Relaxed structures from a DFT study of interstitial H in amorphous InGaZnO4

They can include metastable forms and reference structures, such as a clean host or a free molecule. Learned potentials proposed many of the starting structures, and made any amorphous part.

A periodic cell (Ga24HIn24O96Zn24, charge -1), relaxed in r2SCAN:
169
Lattice="12.855 0 0 0 12.855 0 0 0 12.855" pbc="T T T"
O 6.587 10.101 0.02
O 5.422 7.53 0.194
O 11.276 8.673 0.337
O 0.875 7.804 0.388
O 8.252 7.521 0.488
In 2.895 7.947 0.455
O 3.014 10.018 0.524
Zn 4.768 10.844 0.886
O 0.862 4.008 0.999
O 0.233 11.019 1.019
In 7.948 11.566 0.976
Ga 5.86 0.793 1.118
Zn 11.243 10.473 1.15
Zn 8.012 3.399 1.16
In 5.116 5.773 1.345
Ga 6.654 8.562 1.312
Zn 0.726 0.442 1.483
Ga 10.335 1.044 1.48
In 11.706 4.171 1.476
O 11.155 6.099 1.536
Zn 2.473 3.074 1.602
O 9.92 2.882 1.737
Zn 12.387 7.5 1.705
O 4.37 1.736 1.813
Zn 9.394 6.72 1.901
O 6.653 4.568 1.962
O 7.027 1.937 2.113
O 3.466 6.908 2.141
O 6.117 12.073 2.061
O 2.318 12.227 2.093
O 5.237 9.488 2.268
O 7.866 9.818 2.307
O 11.854 0.55 2.372
O 9.111 12.807 2.371
O 3.761 4.295 2.596
O 6.296 7.084 2.832
In 1.386 10.517 2.765
O 1.608 1.831 2.907
O 10.59 10.519 3.025
In 5.53 3.08 3.103
O 0.306 8.575 3.153
In 3.324 0.655 3.346
O 8.922 5.244 3.291
Ga 3.005 5.665 3.496
O 9.89 7.849 3.46
Zn 7.954 0.942 3.588
O 11.824 3.833 3.596
Zn 4.616 8.158 3.551
Ga 9.131 9.495 3.591
Ga 7.134 5.653 3.719
In 6.232 10.808 3.722
O 1.224 6.049 3.753
O 2.739 9.336 3.848
Zn 9.956 3.1 3.864
Zn 10.957 12.347 3.858
Zn 11.808 9.447 4.187
In 0.094 1.897 4.348
Ga 1.673 7.866 4.311
O 0.024 11.19 4.334
O 4.348 12.004 4.464
O 4.451 1.996 4.623
O 8.294 2.532 4.638
Ga 0.051 4.927 4.644
O 10.939 1.444 4.687
O 6.07 4.452 4.672
O 3.526 6.911 4.797
O 7.051 12.563 4.85
In 9.845 6.289 4.884
O 5.395 9.385 5.061
O 8.119 9.954 5.076
O 1.043 3.559 5.346
Zn 3.668 10.359 5.272
O 7.797 6.692 5.375
O 11.783 6.009 5.587
In 5.335 0.467 5.829
O 10.99 8.921 5.818
O 10.185 11.938 5.807
O 0.845 0.638 5.897
Zn 4.802 3.609 5.895
Ga 0.612 11.709 6.003
O 1.179 8.07 6.059
Zn 8.263 11.738 6.118
In 6.946 8.485 6.155
O 2.209 10.924 6.432
Zn 10.588 0.983 6.527
O 9.42 4.849 6.517
In 7.902 2.969 6.596
O 3.459 4.696 6.616
Zn 12.271 7.692 6.665
Ga 10.722 10.458 6.784
In 3.93 6.731 6.95
O 5.799 2.26 6.952
Ga 1.885 3.801 7.002
Ga 7.828 5.811 7.182
Ga 1.981 9.282 7.193
O 5.994 6.801 7.278
O 3.814 8.945 7.345
O 8.845 1.308 7.412
O 12.376 11.01 7.385
Zn 11.27 5.182 7.535
O 11.847 1.876 7.665
H 7.813 11.819 7.676
O 4.705 12.596 7.665
O 2.486 2.26 7.839
O 0.551 4.79 7.77
Zn 0.833 1.155 7.851
O 6.829 9.554 7.946
O 7.354 4.281 8.143
O 8.423 7.237 8.154
O 11.584 6.995 8.255
O 9.764 10 8.261
In 5.059 10.602 8.266
In 4.439 1.85 8.567
O 2.806 6.786 8.711
O 1.146 9.075 8.767
Ga 8.158 10.649 9.044
Zn 6.722 7.592 9.051
Ga 8.602 1.068 9.205
Ga 11.44 2.67 9.237
In 10.049 8.037 9.152
O 0.974 12.566 9.239
O 11.153 4.483 9.382
In 1.084 5.898 9.414
In 12.669 10.55 9.518
Zn 2.745 12.111 9.668
O 6.945 1.686 9.814
O 3.67 10.516 9.794
O 4.747 3.471 9.923
In 2.977 8.586 9.853
O 6.438 11.205 9.896
O 9.867 2.105 10.012
O 8.931 12.255 10.002
O 0.063 2.142 10.204
In 6.804 3.875 10.16
O 5.308 8.259 10.179
O 4.072 0.668 10.289
O 8.3 9.19 10.394
O 11.32 9.097 10.52
O 6.662 5.984 10.604
O 1.885 4.441 10.717
Ga 11.168 5.497 10.94
O 12.678 6.573 10.944
O 11.798 12.012 10.853
In 6.105 0.07 10.962
Ga 0.273 0.44 10.984
O 9.769 6.702 11.039
Zn 6.379 9.591 11.084
Ga 3.558 3.954 11.247
O 0.99 9.7 11.235
Ga 5.051 6.761 11.358
O 3.189 7.244 11.407
Ga 10.097 12.316 11.454
O 1.954 12.388 11.695
Zn 9.768 2.795 11.82
Ga 12.632 8.309 11.787
In 0.632 3.253 11.929
Zn 8.134 6.023 11.922
Ga 3.289 0.782 12.044
O 8.143 3.962 12.041
In 9.552 8.808 12.043
O 11.339 4.042 12.131
O 4.61 5.065 12.257
O 2.92 2.541 12.375
O 10.106 0.968 12.52
Ga 1.553 10.793 12.587
O 7.226 0.413 12.666
O 0.281 1.287 12.669
O 9.686 10.962 12.723
O 4.679 12.665 12.712

A periodic cell (Ga24HIn24O96Zn24, charge -1), relaxed in HSE06:
169
Lattice="12.855 0 0 0 12.855 0 0 0 12.855" pbc="T T T"
O 6.584 10.102 0.016
O 5.451 7.518 0.192
O 11.273 8.675 0.32
O 0.865 7.769 0.354
In 2.868 7.943 0.429
O 8.267 7.536 0.478
O 3.023 10 0.5
Zn 4.769 10.833 0.874
O 0.83 3.98 1.004
O 0.243 10.98 1.036
In 7.936 11.556 0.97
Ga 5.86 0.783 1.127
Zn 11.236 10.48 1.144
Zn 8.003 3.408 1.18
In 5.109 5.785 1.339
Ga 6.657 8.568 1.3
Zn 0.697 0.436 1.497
Ga 10.293 1.018 1.458
In 11.687 4.172 1.48
Zn 2.444 3.071 1.621
O 11.164 6.095 1.588
O 9.928 2.866 1.744
Zn 12.399 7.501 1.692
O 4.362 1.721 1.817
Zn 9.404 6.751 1.907
O 6.611 4.561 1.959
O 7 1.947 2.126
O 3.451 6.909 2.106
O 6.109 12.062 2.062
O 2.292 12.219 2.112
O 11.799 0.463 2.301
O 5.248 9.488 2.266
O 7.863 9.813 2.299
O 9.059 12.809 2.345
O 3.733 4.3 2.602
O 6.264 7.07 2.835
In 1.361 10.524 2.79
O 1.603 1.813 2.938
O 10.577 10.517 3.025
In 5.492 3.085 3.087
O 0.302 8.579 3.157
In 3.33 0.641 3.332
O 8.881 5.286 3.259
Ga 2.984 5.687 3.469
O 9.889 7.86 3.493
Zn 4.609 8.162 3.539
Zn 7.924 0.938 3.586
O 11.848 3.817 3.597
Ga 9.118 9.5 3.591
Ga 7.109 5.651 3.714
In 6.225 10.806 3.719
O 1.212 6.061 3.753
O 2.721 9.338 3.837
Zn 10.039 2.994 3.878
Zn 11.024 12.329 3.864
Zn 11.786 9.435 4.173
Ga 1.663 7.875 4.319
In 0.18 1.915 4.439
O 0.017 11.198 4.359
O 4.339 12.013 4.46
O 4.447 1.988 4.612
Ga 0.037 4.94 4.636
O 11.052 1.401 4.696
O 8.382 2.482 4.67
O 6.101 4.407 4.667
O 3.509 6.914 4.782
In 9.813 6.261 4.864
O 7.025 12.559 4.854
O 5.386 9.391 5.055
O 8.092 9.955 5.062
Zn 3.657 10.367 5.247
O 1.047 3.605 5.377
O 7.781 6.703 5.378
O 11.749 5.998 5.573
In 5.321 0.47 5.821
O 11.007 8.96 5.827
O 10.181 11.943 5.823
O 0.906 0.622 5.938
Zn 4.808 3.602 5.888
Ga 0.619 11.702 6.029
O 1.174 8.062 6.067
In 6.929 8.494 6.149
Zn 8.258 11.73 6.105
O 2.205 10.892 6.421
Zn 10.592 0.979 6.536
O 9.392 4.853 6.505
In 7.903 2.971 6.59
O 3.479 4.707 6.614
Zn 12.248 7.688 6.645
Ga 10.733 10.477 6.801
In 3.932 6.734 6.934
O 5.79 2.249 6.955
Ga 1.902 3.84 7.028
Ga 7.822 5.819 7.173
Ga 1.985 9.265 7.2
O 5.982 6.816 7.262
O 8.858 1.338 7.422
O 3.816 8.934 7.367
O 12.38 11.027 7.416
Zn 11.25 5.208 7.543
O 4.702 12.598 7.649
O 11.866 1.879 7.664
H 7.804 11.847 7.679
O 0.579 4.824 7.807
Zn 0.855 1.163 7.882
O 2.496 2.294 7.857
O 6.821 9.576 7.929
O 7.336 4.283 8.124
O 11.52 7.02 8.225
O 8.404 7.23 8.167
O 9.743 10.004 8.246
In 5.072 10.628 8.261
In 4.433 1.85 8.568
O 2.83 6.775 8.704
O 1.188 9.098 8.793
Zn 6.705 7.587 9.032
Ga 8.159 10.667 9.04
In 10.024 8.057 9.143
Ga 8.612 1.078 9.207
Ga 11.448 2.67 9.231
O 0.995 12.569 9.263
O 11.142 4.477 9.367
In 1.146 5.884 9.455
In 12.684 10.548 9.537
Zn 2.759 12.092 9.708
O 6.966 1.696 9.834
In 3.044 8.574 9.809
O 3.701 10.506 9.786
O 4.754 3.451 9.942
O 6.447 11.229 9.896
O 9.88 2.11 10.005
O 8.941 12.264 9.991
In 6.803 3.875 10.144
O 0.057 2.144 10.216
O 5.331 8.253 10.189
O 4.086 0.671 10.29
O 8.312 9.21 10.394
O 11.313 9.099 10.501
O 6.655 5.961 10.607
O 1.896 4.429 10.756
O 11.799 12.021 10.845
Ga 11.176 5.504 10.909
O 12.68 6.583 10.901
In 6.112 0.086 10.966
Ga 0.28 0.437 10.985
O 9.778 6.706 11.029
Zn 6.396 9.607 11.071
Ga 3.572 3.935 11.27
O 0.953 9.723 11.255
Ga 5.064 6.758 11.366
O 3.21 7.266 11.391
Ga 10.099 12.316 11.446
O 1.969 12.381 11.709
Zn 9.772 2.808 11.806
Ga 12.622 8.312 11.769
In 0.622 3.245 11.937
Zn 8.146 6.021 11.906
Ga 3.295 0.78 12.048
O 8.144 3.963 12.047
In 9.558 8.811 12.033
O 11.345 4.065 12.123
O 4.594 5.078 12.264
O 2.933 2.532 12.388
O 10.092 0.972 12.5
Ga 1.556 10.79 12.601
O 7.214 0.401 12.673
O 0.317 1.281 12.662
O 9.678 10.966 12.715
O 4.685 12.672 12.711

A periodic cell (Ga24HIn24O96Zn24, charge -1), relaxed in r2SCAN:
169
Lattice="12.855 0 0 0 12.855 0 0 0 12.855" pbc="T T T"
O 3.197 9.899 0.092
O 5.439 7.473 0.182
O 0.868 7.895 0.384
In 2.897 7.89 0.445
O 11.256 8.75 0.367
Zn 7.268 3.139 0.617
O 8.325 7.284 0.576
O 0.951 3.877 1.021
O 0.456 11.034 1.022
In 7.954 11.428 1.009
Ga 5.622 0.852 1.12
Zn 11.336 10.695 1.162
Zn 4.37 10.989 1.204
In 5.105 5.713 1.323
Ga 6.698 8.428 1.338
Zn 0.514 0.345 1.385
Ga 10.186 0.948 1.406
In 11.812 4.079 1.498
Zn 2.493 2.874 1.603
O 11.293 6.02 1.605
Zn 12.368 7.558 1.699
O 10.16 2.754 1.754
O 4.128 1.669 1.931
O 6.587 4.451 1.92
Zn 9.49 6.514 1.922
O 6.087 12.045 1.913
O 11.577 12.752 1.932
O 3.48 6.859 2.122
O 2.792 11.861 2.137
O 6.869 1.819 2.231
O 5.231 9.446 2.151
O 8.957 12.764 2.353
O 7.809 9.781 2.474
O 3.711 4.228 2.619
O 1.407 1.458 2.839
O 6.329 6.999 2.808
In 1.434 10.478 2.844
O 10.594 10.411 3.05
In 5.432 3.028 3.155
O 0.368 8.569 3.182
O 8.968 5.114 3.354
In 3.216 0.525 3.485
Ga 3.012 5.631 3.488
O 9.953 7.72 3.455
Zn 4.684 8.117 3.533
Zn 7.919 0.912 3.636
Ga 9.176 9.354 3.609
In 6.171 10.81 3.63
Zn 9.905 3.152 3.702
O 11.89 3.778 3.676
Ga 7.169 5.564 3.715
O 1.248 6.048 3.768
Zn 10.932 12.245 3.801
O 2.829 9.268 3.876
Zn 11.85 9.423 4.201
Ga 1.729 7.836 4.343
O 0.05 11.223 4.31
O 11.075 1.222 4.542
In 0.154 1.925 4.487
O 4.387 11.923 4.535
O 4.351 1.946 4.693
O 8.463 2.417 4.713
O 6.123 4.355 4.681
Ga 0.09 4.93 4.674
O 3.604 6.85 4.781
In 9.883 6.237 4.926
O 7.049 12.443 4.87
O 5.575 9.31 4.979
O 8.421 9.684 5.232
O 1.169 3.593 5.354
O 7.79 6.599 5.377
Zn 3.79 10.23 5.356
O 11.836 5.997 5.64
In 5.36 0.442 5.835
O 10.06 11.897 5.838
O 1.028 0.633 5.899
Zn 4.828 3.612 5.943
O 11.158 8.907 5.872
Ga 0.632 11.721 6
O 1.319 7.987 6.118
Zn 8.183 11.451 6.076
In 7.056 8.483 6.247
Zn 10.55 0.926 6.418
O 2.204 10.893 6.368
In 7.936 2.949 6.609
O 9.474 4.848 6.576
O 3.549 4.731 6.723
Zn 12.397 7.683 6.755
Ga 10.722 10.444 6.761
O 5.859 2.246 6.922
In 3.948 6.801 6.941
Ga 1.961 3.838 7.049
Ga 7.896 5.818 7.174
O 3.945 9.076 7.184
Ga 2.067 9.292 7.215
O 5.995 6.935 7.336
O 8.815 1.195 7.364
O 12.332 11.138 7.359
O 11.852 1.887 7.539
O 7.124 10.383 7.549
Zn 11.333 5.207 7.556
O 4.698 12.639 7.678
Zn 0.866 1.17 7.837
O 0.639 4.848 7.806
O 2.521 2.278 7.862
O 8.376 7.389 8.046
O 7.354 4.314 8.123
O 11.531 7.019 8.27
O 9.807 10.064 8.289
In 5.146 10.678 8.313
In 4.486 1.837 8.549
O 2.812 6.981 8.686
O 1.101 9.128 8.709
Ga 8.676 1.081 9.17
Ga 11.504 2.664 9.152
Zn 6.758 7.388 9.175
In 10.042 8.074 9.201
Ga 8.229 10.634 9.192
O 0.986 12.566 9.203
O 11.201 4.467 9.363
In 1.211 5.926 9.469
In 12.614 10.584 9.466
Zn 2.778 12.167 9.589
O 7.01 1.666 9.717
O 3.632 10.526 9.681
O 4.764 3.485 9.852
O 8.972 12.246 9.926
O 9.962 2.081 9.972
In 2.829 8.691 10.005
O 6.465 11.201 9.995
O 0.139 2.148 10.116
In 6.812 3.814 10.156
O 5.363 8.297 10.177
O 4.136 0.639 10.256
O 8.338 9.107 10.326
O 11.325 9.152 10.526
O 6.671 5.966 10.595
O 1.954 4.441 10.735
O 11.788 12.06 10.816
Ga 0.297 0.448 10.928
Ga 11.222 5.513 10.903
O 12.721 6.61 10.935
O 9.797 6.693 11.008
In 6.195 0.218 11.081
Ga 3.623 3.875 11.246
Zn 6.386 9.592 11.16
O 1.003 9.696 11.167
Ga 5.048 6.758 11.342
O 3.185 7.192 11.377
Ga 10.093 12.323 11.44
O 1.951 12.418 11.672
Zn 9.851 2.833 11.79
Ga 12.572 8.36 11.789
In 0.674 3.236 11.894
O 8.183 3.96 11.887
Zn 8.192 5.975 11.921
Ga 3.363 0.743 11.979
O 11.413 4.059 12.108
O 4.643 5.036 12.223
In 9.405 8.847 12.2
O 2.902 2.474 12.311
H 7.459 12.415 12.319
O 9.792 0.978 12.458
O 6.129 1.884 12.484
Ga 1.659 10.763 12.505
O 0.166 1.294 12.61
O 9.769 11.001 12.73
O 4.662 12.546 12.707
O 7.266 9.658 12.82

A periodic cell (Ga24HIn24O96Zn24, charge -1), relaxed in HSE06:
169
Lattice="12.855 0 0 0 12.855 0 0 0 12.855" pbc="T T T"
O 5.477 7.463 0.184
O 3.144 9.872 0.171
O 0.831 7.831 0.342
O 11.25 8.754 0.33
In 2.84 7.863 0.431
Zn 7.229 3.15 0.597
O 8.337 7.287 0.561
O 0.931 3.862 1.018
O 0.451 11.023 1.038
In 7.952 11.431 1.018
Ga 5.618 0.845 1.133
Zn 11.329 10.698 1.163
Zn 4.355 10.984 1.215
In 5.109 5.729 1.318
Ga 6.699 8.437 1.34
Zn 0.511 0.347 1.406
Ga 10.184 0.948 1.401
In 11.806 4.087 1.496
Zn 2.483 2.88 1.615
O 11.283 6.014 1.63
Zn 12.35 7.562 1.68
O 10.184 2.749 1.761
O 4.123 1.667 1.933
O 6.558 4.449 1.905
Zn 9.479 6.516 1.927
O 6.093 12.047 1.922
O 11.571 12.757 1.934
O 3.476 6.858 2.093
O 6.843 1.827 2.244
O 5.244 9.454 2.155
O 2.779 11.87 2.156
O 8.945 12.783 2.34
O 7.808 9.792 2.485
O 3.695 4.232 2.624
O 6.328 6.997 2.811
In 1.439 10.48 2.849
O 1.412 1.456 2.866
In 5.413 3.04 3.145
O 10.58 10.413 3.053
O 0.374 8.572 3.168
O 8.946 5.119 3.355
In 3.227 0.53 3.481
Ga 3.01 5.648 3.471
O 9.934 7.719 3.465
Zn 4.684 8.128 3.529
Zn 7.898 0.917 3.634
Ga 9.169 9.354 3.621
In 6.168 10.815 3.629
Zn 9.925 3.121 3.713
O 11.902 3.774 3.669
Ga 7.159 5.569 3.727
O 1.252 6.053 3.77
Zn 10.945 12.251 3.803
O 2.821 9.269 3.873
Zn 11.857 9.439 4.181
Ga 1.722 7.842 4.343
O 0.057 11.231 4.304
In 0.165 1.928 4.503
O 4.388 11.935 4.534
O 11.092 1.229 4.554
O 4.362 1.94 4.686
O 8.467 2.412 4.728
O 6.104 4.357 4.66
Ga 0.088 4.933 4.659
O 3.595 6.859 4.769
In 9.88 6.221 4.906
O 7.037 12.442 4.879
O 5.581 9.321 4.973
O 8.411 9.667 5.243
Zn 3.788 10.237 5.348
O 1.149 3.6 5.367
O 7.796 6.592 5.393
O 11.828 5.997 5.612
In 5.355 0.447 5.831
O 10.055 11.899 5.849
O 1.011 0.63 5.91
Zn 4.834 3.618 5.942
O 11.175 8.945 5.855
Ga 0.623 11.72 5.999
O 1.311 7.994 6.115
Zn 8.178 11.435 6.069
In 7.042 8.477 6.245
O 2.191 10.891 6.346
Zn 10.555 0.926 6.43
In 7.925 2.93 6.614
O 9.494 4.846 6.562
O 3.546 4.743 6.71
Zn 12.373 7.683 6.726
Ga 10.727 10.453 6.769
O 5.846 2.244 6.932
In 3.932 6.81 6.925
Ga 1.964 3.849 7.045
Ga 7.954 5.812 7.172
O 3.938 9.093 7.179
Ga 2.066 9.3 7.201
O 5.962 6.961 7.309
O 8.824 1.215 7.383
O 12.334 11.144 7.371
O 11.86 1.876 7.558
Zn 11.339 5.217 7.554
O 7.111 10.374 7.56
O 4.712 12.644 7.67
Zn 0.874 1.163 7.847
O 0.662 4.862 7.822
O 2.524 2.288 7.858
O 7.365 4.315 8.102
O 8.349 7.376 8.07
O 11.469 7.038 8.224
O 9.783 10.056 8.269
In 5.157 10.698 8.317
In 4.468 1.827 8.552
O 2.821 6.984 8.682
O 1.141 9.166 8.716
Zn 6.697 7.334 9.141
Ga 8.689 1.083 9.185
Ga 11.513 2.657 9.161
In 10.024 8.083 9.203
Ga 8.234 10.64 9.194
O 1.001 12.563 9.224
O 11.205 4.456 9.348
In 1.262 5.899 9.485
In 12.632 10.588 9.47
Zn 2.782 12.138 9.642
O 7.031 1.666 9.741
O 3.667 10.511 9.691
O 4.773 3.458 9.865
O 8.991 12.247 9.923
O 9.974 2.081 9.977
In 2.844 8.69 9.985
O 6.48 11.214 9.999
O 0.138 2.143 10.138
In 6.816 3.81 10.13
O 5.383 8.287 10.194
O 4.145 0.632 10.263
O 8.374 9.136 10.351
O 11.355 9.153 10.478
O 6.656 5.94 10.586
O 1.968 4.427 10.759
O 11.796 12.058 10.823
Ga 0.305 0.442 10.938
Ga 11.234 5.51 10.874
O 12.727 6.608 10.876
O 9.811 6.685 10.988
In 6.2 0.222 11.09
Zn 6.416 9.591 11.151
O 1.011 9.69 11.176
Ga 3.639 3.861 11.261
Ga 5.057 6.764 11.356
O 3.199 7.216 11.372
Ga 10.1 12.321 11.443
O 1.968 12.402 11.683
Zn 9.851 2.842 11.786
Ga 12.564 8.352 11.75
In 0.677 3.227 11.901
O 8.17 3.953 11.87
Zn 8.202 5.976 11.89
Ga 3.374 0.737 11.989
O 11.423 4.068 12.098
O 4.626 5.051 12.23
In 9.39 8.857 12.221
O 2.916 2.465 12.316
H 7.469 12.426 12.325
O 9.811 0.98 12.455
O 6.114 1.865 12.494
Ga 1.644 10.755 12.518
O 0.208 1.282 12.615
O 9.764 11.009 12.737
O 4.665 12.534 12.716
O 7.275 9.665 12.83
